Relaxed point defects in InTe (P-62c)

Each is one defect in a periodic cell, named by the atoms that it adds and removes. Nearby atoms may have rearranged, and its site needn't be the most stable one. Unless it was free, the lattice is the bulk crystal's, which may come from another functional.

One interstitial Te atom (In28Te29, charge -2), relaxed in r2SCAN+rVV10:
57
Lattice="-5.6895 -9.8545 0 -11.379 0 0 0 0 -18.5796" pbc="T T T"
Te -12.384 -8.829 -16.561
Te -5.037 -7.482 -16.568
Te -9.038 -6.091 -16.637
Te -5.765 -3.251 -16.627
Te -9.828 -1.852 -16.588
Te -13.144 -4.789 -16.542
Te -2.492 -0.519 -16.443
In -10.669 -4.222 -15.257
In -9.883 -8.415 -15.215
In -6.632 -5.557 -15.215
In -3.34 -2.904 -15.155
In -7.385 -1.364 -15.208
In -5.741 -9.839 -15.127
In -14.036 -7.088 -15.016
In -10.667 -4.199 -12.478
In -5.695 -9.764 -12.376
In -9.874 -8.398 -12.426
In -6.647 -5.559 -12.433
In -3.365 -2.892 -12.385
In -7.281 -1.373 -12.439
In -14.011 -6.881 -12.247
Te -9.742 -1.867 -11.136
Te -2.532 -0.488 -11.132
Te -12.308 -8.854 -11.018
Te -9.067 -6.062 -11.028
Te -5.116 -7.405 -10.909
Te -12.993 -4.574 -10.903
Te -5.784 -3.292 -10.939
Te -10.552 -2.428 -7.665
Te -11.269 -6.533 -7.572
Te -7.176 -5.226 -7.628
Te -3.242 -3.714 -7.598
Te -6.433 -0.918 -7.551
Te -15.178 -7.906 -7.518
Te -8 -9.331 -7.44
In -8.103 -2.879 -6.284
In -11.123 -0.018 -6.271
In -12.201 -4.18 -6.154
In -3.999 -1.39 -6.151
In -12.793 -8.414 -6.094
In -8.864 -6.95 -6.131
In -4.789 -5.596 -6.136
In -8.031 -2.785 -3.523
In -11.157 -0.012 -3.532
In -8.84 -6.959 -3.358
In -12.12 -4.323 -3.375
In -3.962 -1.396 -3.372
In -12.818 -8.409 -3.323
In -4.758 -5.586 -3.345
Te -7.885 -9.367 -2.148
Te -10.447 -2.371 -2.105
Te -15.289 -7.971 -2.034
Te -7.205 -5.111 -2
Te -6.444 -0.997 -2.024
Te -3.152 -3.706 -1.938
Te -11.231 -6.575 -1.838
Te -10.193 -9.107 -0.115

One interstitial Te atom (In28Te29, charge -4), loosely relaxed in r2SCAN+rVV10:
57
Lattice="-5.6895 -9.8545 0 -11.379 0 0 0 0 -18.5796" pbc="T T T"
Te -12.094 -9.145 -17.1
Te -13.062 -4.753 -16.98
Te -8.819 -6.149 -16.849
Te -2.347 -0.729 -16.773
Te -5.088 -7.62 -16.736
Te -9.71 -1.818 -16.669
Te -5.698 -3.401 -16.543
In -13.793 -7.258 -15.529
In -9.725 -8.564 -15.436
In -10.604 -4.294 -15.406
In -3.152 -3.015 -15.308
In -7.254 -1.325 -15.332
In -6.575 -5.752 -15.188
In -0.067 -0.059 -15.199
Te -11.444 -6.604 -13.976
In -9.463 -8.442 -12.502
In -14.018 -7.005 -12.466
In -10.555 -3.941 -12.458
In -3.145 -2.944 -12.499
In -7.212 -1.203 -12.533
In -5.712 -9.807 -12.365
In -6.628 -5.66 -12.396
Te -5.682 -3.25 -11.223
Te -12.053 -8.875 -11.04
Te -9.547 -1.618 -10.98
Te -2.379 -0.701 -10.956
Te -9.005 -5.965 -10.93
Te -12.976 -4.64 -10.892
Te -5.157 -7.492 -10.829
Te -7.371 -5.114 -7.746
Te -3.259 -3.659 -7.61
Te -11.398 -6.55 -7.492
Te -6.524 -0.898 -7.491
Te -8.103 -9.277 -7.426
Te -10.638 -2.319 -7.376
Te -15.408 -7.879 -7.298
In -8.916 -6.883 -6.129
In -5.005 -5.384 -6.083
In -12.308 -4.229 -6.079
In -8.1 -2.854 -6.148
In -4.064 -1.369 -6.12
In -5.686 -9.777 -5.998
In -12.96 -8.421 -6.008
In -8.134 -2.846 -3.356
In -8.932 -6.941 -3.324
In -4.819 -5.699 -3.282
In -12.259 -4.243 -3.274
In -4.127 -1.477 -3.33
In -17.057 -9.846 -3.217
In -12.956 -8.458 -3.225
Te -8.194 -9.354 -1.981
Te -7.28 -5.135 -1.889
Te -10.586 -2.395 -1.903
Te -6.543 -1.004 -1.886
Te -15.359 -8.066 -1.778
Te -11.349 -6.556 -1.844
Te -3.266 -3.733 -1.829

One interstitial Te atom (In28Te29, charge +1, atomic moments summing to 0.6 μB), relaxed in r2SCAN+rVV10:
57
Lattice="-5.6895 -9.8545 0 -11.379 0 0 0 0 -18.5796" pbc="T T T"
Te -8.99 -6.1 -16.762
Te -12.272 -8.943 -16.686
Te -4.97 -7.529 -16.66
Te -13.039 -4.766 -16.73
Te -5.721 -3.328 -16.748
Te -9.731 -1.919 -16.523
Te -2.488 -0.522 -16.351
In -9.916 -8.294 -15.26
In -13.896 -7.054 -15.277
In -6.593 -5.62 -15.297
In -10.643 -4.309 -15.268
In -3.34 -3.034 -15.24
In -7.209 -1.442 -15.217
In -17.003 -9.814 -15.135
In -9.824 -8.452 -12.469
In -13.903 -7.041 -12.487
In -6.611 -5.608 -12.51
In -10.629 -4.284 -12.484
In -3.325 -2.953 -12.462
In -7.292 -1.434 -12.436
In -0.012 -0.007 -12.389
Te -2.523 -0.56 -11.185
Te -12.264 -8.907 -11.086
Te -4.977 -7.462 -11.098
Te -8.994 -6.139 -11.064
Te -9.752 -1.94 -11.124
Te -13.028 -4.752 -11.045
Te -5.737 -3.346 -11.022
Te -11.309 -6.519 -7.579
Te -8.089 -9.258 -7.488
Te -15.267 -7.888 -7.473
Te -7.224 -5.085 -7.52
Te -3.217 -3.657 -7.541
Te -6.425 -0.876 -7.493
Te -10.518 -2.313 -7.355
In -5.624 -9.704 -6.183
In -12.851 -8.377 -6.073
In -8.902 -6.893 -6.132
In -4.796 -5.545 -6.112
In -12.207 -4.236 -6.143
In -8.018 -2.752 -6.091
In -3.987 -1.325 -6.104
In -5.63 -9.604 -3.437
In -12.268 -4.298 -3.367
In -12.859 -8.382 -3.288
In -8.93 -6.843 -3.346
In -4.789 -5.556 -3.318
In -7.815 -2.779 -3.306
In -3.995 -1.349 -3.32
Te -10.508 -2.284 -2.299
Te -8.079 -9.245 -2.008
Te -15.314 -7.917 -1.936
Te -7.206 -5.128 -1.855
Te -3.216 -3.683 -1.878
Te -11.305 -6.484 -1.831
Te -6.379 -0.858 -1.832
Te -12.109 -1.375 -0.011

One interstitial Te atom (In28Te29, charge -1, atomic moments summing to 0.6 μB), relaxed in r2SCAN+rVV10:
57
Lattice="-5.6895 -9.8545 0 -11.379 0 0 0 0 -18.5796" pbc="T T T"
Te -8.976 -6.063 -16.658
Te -13.035 -4.683 -16.651
Te -5.677 -3.247 -16.689
Te -4.967 -7.477 -16.55
Te -9.741 -1.817 -16.604
Te -12.292 -8.823 -16.503
Te -2.361 -0.478 -16.422
In -10.587 -4.183 -15.273
In -9.763 -8.382 -15.204
In -6.572 -5.524 -15.242
In -3.274 -2.861 -15.193
In -7.295 -1.417 -15.23
In -17.006 -9.838 -15.078
In -13.943 -6.921 -15.14
In -6.605 -5.532 -12.46
In -10.616 -4.186 -12.492
In -7.265 -1.377 -12.46
In -9.804 -8.397 -12.424
In -13.914 -6.912 -12.362
In -3.316 -2.865 -12.418
In -5.656 -9.78 -12.332
Te -12.264 -8.858 -11.066
Te -9.69 -1.877 -11.104
Te -2.489 -0.489 -11.105
Te -4.998 -7.368 -10.996
Te -9.013 -6.051 -11.042
Te -12.975 -4.611 -10.979
Te -5.733 -3.264 -10.975
Te -11.337 -6.551 -7.569
Te -7.214 -5.214 -7.607
Te -3.276 -3.749 -7.605
Te -10.612 -2.394 -7.577
Te -6.505 -0.936 -7.565
Te -15.287 -7.961 -7.469
Te -8.062 -9.347 -7.382
In -12.25 -4.207 -6.157
In -8.142 -2.883 -6.245
In -4.082 -1.433 -6.175
In -12.863 -8.441 -6.095
In -8.922 -6.934 -6.138
In -4.824 -5.613 -6.12
In -11.231 -0.016 -6.147
In -8.105 -2.84 -3.476
In -8.926 -6.92 -3.369
In -12.219 -4.284 -3.382
In -4.099 -1.466 -3.402
In -11.176 -0.054 -3.395
In -12.892 -8.447 -3.32
In -4.817 -5.617 -3.326
Te -8.042 -9.39 -2.199
Te -15.338 -7.976 -1.965
Te -7.253 -5.15 -1.956
Te -10.515 -2.433 -2.021
Te -6.54 -1.025 -2
Te -11.333 -6.543 -1.891
Te -3.227 -3.721 -1.919
Te -10.168 -9.142 -0.107

In in place of one Te atom (In29Te27, charge +1), relaxed in r2SCAN+rVV10:
56
Lattice="-5.6895 -9.8545 0 -11.379 0 0 0 0 -18.5796" pbc="T T T"
In -13.248 -8.562 -18.15
Te -12.808 -4.744 -16.766
Te -5.752 -3.289 -16.753
Te -9.068 -6.405 -16.729
Te -9.374 -1.66 -16.656
Te -2.449 -0.556 -16.69
Te -4.79 -7.443 -16.58
In -10.179 -8.796 -15.36
In -10.316 -4.174 -15.426
In -3.25 -2.961 -15.41
In -11.339 -0.033 -15.35
In -6.664 -5.623 -15.347
In -6.812 -0.995 -15.317
In -13.721 -6.927 -15.152
In -9.717 -8.526 -12.586
In -6.499 -5.639 -12.571
In -10.387 -4.233 -12.618
In -3.215 -2.929 -12.618
In -11.32 -0.094 -12.583
In -7.131 -1.399 -12.542
In -13.606 -7.164 -12.331
Te -4.824 -7.55 -11.276
Te -8.893 -6.188 -11.167
Te -12.837 -4.69 -11.219
Te -9.603 -1.901 -11.212
Te -2.38 -0.594 -11.225
Te -5.598 -3.375 -11.13
Te -12.037 -9.002 -10.937
Te -11.387 -6.509 -7.469
Te -8.188 -9.323 -7.352
Te -15.483 -7.944 -7.358
Te -7.351 -5.118 -7.396
Te -3.28 -3.708 -7.398
Te -6.542 -0.974 -7.413
Te -10.62 -2.344 -7.348
In -12.982 -8.416 -6.126
In -5.741 -9.828 -6.002
In -8.999 -6.953 -5.993
In -4.919 -5.565 -6.002
In -12.253 -4.23 -5.986
In -8.174 -2.788 -5.966
In -4.115 -1.372 -5.991
In -12.972 -8.415 -3.362
In -8.964 -6.963 -3.206
In -4.943 -5.507 -3.212
In -12.298 -4.213 -3.195
In -8.218 -2.825 -3.17
In -4.065 -1.358 -3.193
In -0.065 -0.034 -3.231
Te -15.428 -7.959 -1.965
Te -8.151 -9.312 -1.826
Te -11.434 -6.58 -1.796
Te -10.659 -2.363 -1.788
Te -6.558 -0.891 -1.829
Te -7.35 -5.135 -1.738
Te -3.313 -3.703 -1.746

In in place of one Te atom (In29Te27, charge +3), relaxed in r2SCAN+rVV10:
56
Lattice="-5.6895 -9.8545 0 -11.379 0 0 0 0 -18.5796" pbc="T T T"
In -12.944 -8.275 -18.354
Te -5.116 -7.569 -16.807
Te -9.139 -6.26 -16.831
Te -13.044 -4.637 -16.812
Te -5.849 -3.331 -16.845
Te -9.747 -1.879 -16.735
Te -2.629 -0.544 -16.743
In -13.912 -7.105 -15.663
In -6.684 -5.66 -15.384
In -10.622 -4.3 -15.36
In -3.435 -2.895 -15.358
In -0.111 -0.089 -15.362
In -9.383 -8.423 -15.068
In -7.489 -1.866 -15.083
In -13.83 -7.198 -12.819
In -6.623 -5.664 -12.576
In -10.589 -4.322 -12.568
In -3.364 -2.921 -12.585
In -0.105 -0.125 -12.586
In -9.752 -8.521 -12.291
In -7.328 -1.527 -12.314
Te -4.888 -7.584 -11.395
Te -13.09 -4.879 -11.354
Te -12.295 -8.938 -11.168
Te -9.853 -1.972 -11.152
Te -5.699 -3.444 -11.056
Te -2.466 -0.669 -11.099
Te -8.969 -6.123 -11.043
Te -11.25 -6.46 -7.469
Te -15.359 -7.896 -7.399
Te -3.168 -3.66 -7.364
Te -6.389 -0.943 -7.436
Te -8.033 -9.293 -7.286
Te -7.214 -5.078 -7.322
Te -10.468 -2.307 -7.239
In -12.86 -8.387 -6.196
In -16.945 -9.752 -5.963
In -8.882 -6.92 -5.974
In -4.767 -5.554 -5.976
In -12.145 -4.207 -5.974
In -3.996 -1.323 -5.953
In -7.995 -2.725 -5.916
In -12.824 -8.398 -3.435
In -16.963 -9.839 -3.187
In -8.784 -6.943 -3.187
In -4.811 -5.457 -3.177
In -12.235 -4.157 -3.184
In -8.059 -2.77 -3.118
In -3.936 -1.266 -3.149
Te -15.203 -7.91 -1.903
Te -7.978 -9.259 -1.776
Te -11.322 -6.555 -1.805
Te -10.538 -2.347 -1.804
Te -7.219 -5.101 -1.699
Te -3.226 -3.627 -1.713
Te -6.43 -0.784 -1.743

In in place of one Te atom (In29Te27, charge -1), loosely relaxed in r2SCAN+rVV10:
56
Lattice="-5.6895 -9.8545 0 -11.379 0 0 0 0 -18.5796" pbc="T T T"
In -5.687 -3.305 -17.841
Te -12.15 -8.78 -16.753
Te -5.08 -7.62 -16.607
Te -8.678 -5.926 -16.606
Te -13.113 -4.733 -16.648
Te -9.777 -1.826 -16.621
Te -2.851 -0.845 -16.579
In -6.956 -1.639 -15.674
In -9.719 -8.372 -15.353
In -13.926 -7.133 -15.347
In -10.6 -4.222 -15.35
In -0.283 -0.177 -15.333
In -6.114 -5.293 -15.249
In -3.795 -3.297 -15.186
In -7.275 -1.42 -12.797
In -9.815 -8.426 -12.552
In -13.908 -7.072 -12.557
In -10.653 -4.237 -12.561
In -0.161 -0.054 -12.568
In -6.566 -5.538 -12.481
In -3.435 -2.922 -12.431
Te -9.747 -1.861 -11.307
Te -12.26 -8.947 -11.204
Te -4.99 -7.566 -11.197
Te -2.573 -0.534 -11.151
Te -9.017 -6.105 -11.128
Te -13.059 -4.759 -11.113
Te -5.847 -3.24 -10.96
Te -11.296 -6.542 -7.496
Te -8.062 -9.314 -7.377
Te -15.349 -7.928 -7.359
Te -7.238 -5.122 -7.439
Te -3.206 -3.698 -7.433
Te -10.514 -2.31 -7.389
Te -6.442 -0.896 -7.422
In -12.147 -4.222 -6.061
In -17.003 -9.8 -5.998
In -12.884 -8.386 -6.018
In -8.894 -6.945 -6.022
In -4.82 -5.561 -6.007
In -8.056 -2.778 -6.029
In -4.01 -1.353 -6.019
In -12.141 -4.228 -3.276
In -17.011 -9.8 -3.225
In -12.901 -8.366 -3.23
In -8.904 -6.969 -3.236
In -4.814 -5.563 -3.216
In -8.066 -2.779 -3.239
In -4.004 -1.353 -3.228
Te -15.353 -7.929 -1.858
Te -10.526 -2.337 -1.888
Te -8.07 -9.322 -1.838
Te -11.298 -6.514 -1.78
Te -7.255 -5.127 -1.812
Te -3.166 -3.7 -1.826
Te -6.452 -0.892 -1.831

In in place of one Te atom (In29Te27, charge -3), relaxed in r2SCAN+rVV10:
56
Lattice="-5.6895 -9.8545 0 -11.379 0 0 0 0 -18.5796" pbc="T T T"
Te -8.992 -6.052 -16.753
Te -12.896 -4.842 -16.791
Te -5.753 -3.377 -16.784
In -2.367 -0.566 -16.824
Te -12.32 -8.931 -16.725
Te -4.81 -7.328 -16.664
Te -9.589 -1.872 -16.672
In -5.712 -9.794 -15.564
In -9.701 -8.56 -15.589
In -3.209 -2.867 -15.617
In -6.604 -5.617 -15.302
In -10.564 -4.169 -15.348
In -7.179 -1.433 -15.288
In -13.774 -7.022 -15.232
In -17.007 -9.8 -12.757
In -9.808 -8.391 -12.766
In -3.284 -2.878 -12.791
In -10.57 -4.188 -12.559
In -13.804 -6.991 -12.45
In -6.548 -5.569 -12.518
In -7.244 -1.389 -12.506
Te -2.444 -0.49 -11.418
Te -4.924 -7.484 -11.169
Te -8.989 -6.116 -11.168
Te -9.737 -1.824 -11.207
Te -12.149 -8.891 -11.116
Te -13.005 -4.6 -11.142
Te -5.619 -3.277 -11.117
Te -11.543 -6.545 -7.67
Te -7.263 -5.05 -7.712
Te -8.184 -9.193 -7.326
Te -3.28 -3.575 -7.285
Te -10.616 -2.277 -7.274
Te -6.415 -0.886 -7.283
Te -15.486 -7.999 -7.241
In -4.981 -5.524 -6.086
In -12.207 -4.307 -6.053
In -8.083 -2.856 -6.092
In -12.951 -8.347 -6
In -9.086 -6.621 -6.012
In -5.856 -9.784 -5.839
In -3.974 -1.195 -5.802
In -8.76 -7.519 -3.273
In -4.972 -5.628 -3.294
In -12.164 -4.417 -3.265
In -8.125 -3.015 -3.31
In -12.944 -8.466 -3.224
In -5.957 -9.834 -3.021
In -3.959 -1.304 -2.974
Te -10.573 -2.457 -1.964
Te -15.439 -7.986 -1.936
Te -3.243 -3.867 -1.887
Te -6.575 -1.044 -1.882
Te -11.263 -6.689 -1.834
Te -7.351 -5.297 -1.841
Te -8.111 -9.637 -1.035

In in place of one Te atom (In29Te27, charge +2, atomic moments summing to 0.6 μB), relaxed in r2SCAN+rVV10:
56
Lattice="-5.6895 -9.8545 0 -11.379 0 0 0 0 -18.5796" pbc="T T T"
In -13.136 -8.473 -18.242
Te -12.806 -4.708 -16.827
Te -5.744 -3.279 -16.754
Te -4.835 -7.44 -16.651
Te -9.076 -6.402 -16.695
Te -9.392 -1.697 -16.655
Te -2.449 -0.542 -16.669
In -6.647 -5.627 -15.357
In -10.356 -4.176 -15.423
In -3.234 -2.966 -15.426
In -11.311 -0.017 -15.367
In -10.084 -8.774 -15.29
In -13.749 -6.913 -15.275
In -6.868 -1.078 -15.279
In -6.49 -5.637 -12.581
In -10.44 -4.229 -12.624
In -3.195 -2.942 -12.638
In -11.31 -0.068 -12.598
In -9.73 -8.518 -12.476
In -7.162 -1.389 -12.47
In -13.64 -7.124 -12.437
Te -4.813 -7.535 -11.289
Te -8.891 -6.151 -11.177
Te -12.866 -4.711 -11.204
Te -5.59 -3.361 -11.156
Te -9.637 -1.904 -11.208
Te -2.365 -0.601 -11.244
Te -12.1 -8.955 -10.969
Te -11.383 -6.506 -7.479
Te -15.491 -7.954 -7.365
Te -7.345 -5.126 -7.362
Te -3.294 -3.721 -7.38
Te -6.538 -0.986 -7.425
Te -8.179 -9.336 -7.327
Te -10.622 -2.348 -7.329
In -12.98 -8.422 -6.163
In -5.727 -9.83 -5.977
In -9.01 -6.966 -5.986
In -4.912 -5.591 -5.979
In -12.259 -4.238 -5.984
In -8.173 -2.785 -5.955
In -4.121 -1.379 -5.981
In -12.952 -8.431 -3.4
In -8.946 -6.976 -3.199
In -4.935 -5.523 -3.183
In -12.316 -4.208 -3.191
In -8.225 -2.826 -3.155
In -4.058 -1.356 -3.181
In -0.046 -0.052 -3.198
Te -15.375 -7.98 -1.933
Te -8.139 -9.316 -1.807
Te -11.435 -6.591 -1.806
Te -10.665 -2.387 -1.763
Te -6.555 -0.884 -1.815
Te -7.348 -5.142 -1.727
Te -3.321 -3.704 -1.73

In in place of one Te atom (In29Te27, charge -2, atomic moments summing to 0.5 μB), loosely relaxed in r2SCAN+rVV10:
56
Lattice="-5.6895 -9.8545 0 -11.379 0 0 0 0 -18.5796" pbc="T T T"
In -5.721 -3.371 -17.744
Te -12.231 -8.876 -16.72
Te -5.023 -7.611 -16.607
Te -8.862 -6.081 -16.645
Te -13.086 -4.722 -16.644
Te -9.779 -1.871 -16.583
Te -2.658 -0.696 -16.579
In -6.969 -1.721 -15.637
In -6.265 -5.242 -15.448
In -3.833 -3.135 -15.363
In -9.794 -8.437 -15.341
In -13.91 -7.097 -15.339
In -10.609 -4.265 -15.335
In -0.182 -0.111 -15.286
In -7.282 -1.442 -12.776
In -13.888 -7.067 -12.55
In -6.577 -5.547 -12.63
In -3.409 -2.918 -12.571
In -9.827 -8.451 -12.544
In -10.64 -4.257 -12.547
In -0.112 -0.034 -12.528
Te -9.739 -1.885 -11.266
Te -12.271 -8.961 -11.179
Te -4.987 -7.51 -11.206
Te -2.556 -0.559 -11.175
Te -8.987 -6.126 -11.144
Te -13.068 -4.736 -11.128
Te -5.807 -3.285 -11.038
Te -11.301 -6.527 -7.525
Te -8.056 -9.321 -7.381
Te -7.224 -5.105 -7.441
Te -3.199 -3.696 -7.42
Te -10.497 -2.311 -7.362
Te -6.435 -0.901 -7.415
Te -15.347 -7.909 -7.338
In -16.998 -9.794 -5.993
In -12.865 -8.375 -6.018
In -8.899 -6.937 -6.046
In -4.822 -5.542 -5.974
In -12.14 -4.226 -6.036
In -8.039 -2.779 -5.995
In -4.004 -1.352 -6.003
In -8.892 -6.93 -3.254
In -17.012 -9.795 -3.221
In -12.888 -8.377 -3.228
In -4.827 -5.541 -3.173
In -12.181 -4.235 -3.241
In -8.055 -2.784 -3.198
In -4.012 -1.355 -3.204
Te -8.075 -9.3 -1.857
Te -15.346 -7.926 -1.862
Te -10.534 -2.333 -1.883
Te -11.29 -6.522 -1.778
Te -7.262 -5.13 -1.751
Te -3.189 -3.685 -1.759
Te -6.454 -0.88 -1.797

Te in place of one In atom (In27Te29, charge +1), relaxed in r2SCAN+rVV10:
56
Lattice="-5.6895 -9.8545 0 -11.379 0 0 0 0 -18.5796" pbc="T T T"
Te -5.614 -3.095 -16.964
Te -12.306 -8.88 -16.941
Te -8.946 -6.071 -16.862
Te -13.068 -4.732 -16.84
Te -4.956 -7.583 -16.528
Te -9.921 -1.701 -16.496
Te -2.303 -0.423 -16.481
In -9.958 -8.348 -15.477
In -6.547 -5.333 -15.522
In -10.595 -4.173 -15.49
In -7.374 -1.369 -15.489
In -13.727 -7.034 -15.316
In -3.276 -2.917 -15.332
Te -6.504 -8.869 -14.564
In -9.838 -8.402 -12.679
In -6.575 -5.518 -12.719
In -10.592 -4.37 -12.707
In -7.097 -1.406 -12.706
In -3.255 -2.988 -12.551
In -13.704 -7.061 -12.523
In -11.248 -0.137 -12.05
Te -4.875 -7.392 -11.268
Te -9.522 -2.09 -11.279
Te -2.529 -0.528 -11.286
Te -8.906 -6.161 -11.231
Te -12.158 -8.974 -11.116
Te -12.928 -4.726 -11.105
Te -5.673 -3.333 -11.123
Te -8.119 -9.361 -7.361
Te -15.425 -7.996 -7.373
Te -11.374 -6.578 -7.438
Te -7.319 -5.158 -7.422
Te -3.267 -3.751 -7.436
Te -10.603 -2.347 -7.36
Te -6.518 -0.946 -7.414
In -5.691 -9.839 -5.957
In -12.975 -8.441 -6.001
In -8.955 -6.997 -6.001
In -4.884 -5.62 -6.029
In -12.23 -4.252 -6.021
In -8.14 -2.813 -6.011
In -4.079 -1.405 -6.029
In -5.696 -9.849 -3.167
In -12.982 -8.427 -3.208
In -8.956 -6.997 -3.212
In -4.881 -5.616 -3.24
In -12.218 -4.233 -3.239
In -8.159 -2.815 -3.225
In -4.091 -1.398 -3.246
Te -8.166 -9.375 -1.83
Te -15.427 -7.953 -1.808
Te -11.378 -6.554 -1.798
Te -7.297 -5.155 -1.829
Te -3.266 -3.737 -1.847
Te -10.598 -2.379 -1.826
Te -6.523 -0.95 -1.843

Te in place of one In atom (In27Te29, charge -1), loosely relaxed in r2SCAN+rVV10:
56
Lattice="-5.6895 -9.8545 0 -11.379 0 0 0 0 -18.5796" pbc="T T T"
Te -12.777 -4.317 -17.285
Te -12.104 -8.859 -16.947
Te -8.817 -6.033 -16.808
Te -5.548 -3.253 -16.726
Te -9.572 -1.746 -16.685
Te -2.203 -0.169 -16.676
Te -4.34 -7.382 -16.43
In -10.598 -4.161 -15.587
In -2.962 -2.73 -15.603
In -9.848 -8.32 -15.472
In -6.375 -5.621 -15.396
In -7.093 -1.209 -15.438
In -16.849 -9.753 -15.231
Te -14.058 -6.268 -14.495
In -10.637 -4.271 -12.777
In -3.197 -2.881 -12.806
In -9.845 -8.403 -12.684
In -7.266 -1.389 -12.663
In -6.529 -5.681 -12.618
In -5.706 -9.846 -12.475
In -14.049 -7.154 -11.895
Te -9.015 -6.078 -11.267
Te -5.619 -3.32 -11.326
Te -9.718 -1.962 -11.3
Te -2.546 -0.506 -11.316
Te -12.968 -4.61 -11.122
Te -12.142 -9.018 -11.039
Te -5.223 -7.543 -10.85
Te -7.35 -5.237 -7.476
Te -8.169 -9.444 -7.376
Te -11.432 -6.66 -7.439
Te -3.289 -3.83 -7.434
Te -10.643 -2.462 -7.402
Te -6.554 -1.025 -7.418
Te -15.404 -8.092 -7.307
In -8.992 -7.06 -6.035
In -4.928 -5.694 -6.049
In -12.261 -4.334 -5.996
In -8.179 -2.905 -6.036
In -4.122 -1.49 -6.026
In -11.421 -0.1 -6
In -12.962 -8.541 -5.938
In -9.009 -7.053 -3.252
In -4.94 -5.695 -3.27
In -8.189 -2.874 -3.252
In -13 -8.529 -3.152
In -12.265 -4.325 -3.209
In -4.167 -1.483 -3.243
In -0.051 -0.086 -3.229
Te -8.206 -9.434 -1.916
Te -15.496 -8.048 -1.856
Te -7.347 -5.225 -1.855
Te -3.339 -3.83 -1.861
Te -10.63 -2.445 -1.852
Te -11.401 -6.635 -1.769
Te -6.575 -1.057 -1.788

Te in place of one In atom (In27Te29, charge -3), loosely relaxed in r2SCAN+rVV10:
56
Lattice="-5.6895 -9.8545 0 -11.379 0 0 0 0 -18.5796" pbc="T T T"
Te -5.597 -3.213 -17.587
Te -9.102 -6.604 -17.139
Te -5.023 -8.092 -16.987
Te -13.207 -5.139 -16.727
Te -2.485 -1.033 -16.633
Te -12.34 -9.491 -16.495
Te -9.752 -2.41 -16.545
In -9.765 -8.786 -15.577
In -14.1 -7.549 -15.528
In -10.603 -4.901 -15.536
In -3.758 -3.465 -15.45
In -11.429 -0.37 -15.418
In -7.17 -2.439 -15.323
Te -6.34 -5.321 -14.741
In -9.744 -8.695 -12.758
In -14.018 -7.365 -12.736
In -10.611 -4.689 -12.737
In -3.442 -3.117 -12.667
In -7.237 -1.763 -12.592
In -11.452 -0.315 -12.647
In -6.518 -5.809 -12.09
Te -9.812 -2.295 -11.37
Te -12.225 -9.147 -11.34
Te -13.107 -5.029 -11.344
Te -2.524 -0.784 -11.275
Te -4.914 -7.937 -11.071
Te -9.074 -6.456 -11.067
Te -5.645 -3.432 -10.816
Te -11.295 -6.178 -7.475
Te -8.051 -8.998 -7.355
Te -7.252 -4.795 -7.36
Te -3.179 -3.353 -7.408
Te -6.419 -0.577 -7.383
Te -15.339 -7.561 -7.286
Te -10.49 -1.942 -7.34
In -12.856 -8.045 -5.986
In -8.918 -6.643 -5.974
In -12.132 -3.865 -6.003
In -5.618 -9.444 -5.933
In -4.805 -5.181 -5.935
In -8.046 -2.431 -5.945
In -3.99 -1.025 -5.949
In -5.628 -9.452 -3.154
In -12.878 -8.066 -3.21
In -8.908 -6.625 -3.187
In -12.19 -3.912 -3.219
In -8.046 -2.446 -3.152
In -4.815 -5.204 -3.141
In -4.008 -1.032 -3.145
Te -10.537 -2.003 -1.853
Te -8.071 -8.984 -1.786
Te -15.315 -7.579 -1.834
Te -6.442 -0.554 -1.754
Te -11.315 -6.19 -1.744
Te -7.275 -4.815 -1.746
Te -3.166 -3.358 -1.726
